Relaxed surfaces of Ga3In4AsO13 (R-3)

Miller indices refer to the conventional cell with roughly a = 5.2 Å, c = 63.4 Å. A slab's termination, or an adsorbate's site, needn't be the most stable one. Unless it was free, the lattice is the bulk crystal's, which may come from another functional.

A (0001) slab (2 As, 6 Ga, 8 In and 26 O atoms), relaxed in r2SCAN with the first 28 atoms held:
42
Lattice="5.237 0 0 -2.6185 4.5354 0 0 0 35.3959" pbc="T T F"
O -0.735 1.623 11.921
O 1.581 3.088 11.921
O -0.846 4.361 11.921
Ga 0 0 12.76
Ga 0 3.024 13.279
O 0.679 1.407 14.116
O -1.74 3.244 14.116
O 1.06 4.42 14.116
In 2.618 1.512 14.935
In 0 0 15.764
O 1.933 0.102 16.593
O 4.182 1.623 16.593
O 1.74 2.81 16.593
Ga 0 3.024 17.459
Ga 2.618 1.512 17.937
O 0.878 1.725 18.803
O -1.564 2.912 18.803
O 0.686 4.433 18.803
In 0 0 19.632
In 0 3.024 20.461
O 1.558 0.115 21.28
O 4.358 1.292 21.28
O 1.939 3.128 21.28
Ga 2.618 1.512 22.117
Ga 0 0 22.636
O 3.464 0.175 23.475
O 1.038 1.448 23.475
O 3.354 2.913 23.475
O 0 0 7.17
As 0 0 8.762
O 3.655 0.127 9.525
O 0.901 1.307 9.525
O 3.3 3.102 9.525
In 0 3.024 10.331
In 2.618 1.512 10.954
In 0 3.024 24.442
In 2.618 1.512 25.065
O -0.681 1.434 25.871
O 1.717 3.229 25.871
O -1.036 4.408 25.871
As 0 0 26.634
O 0 0 28.226
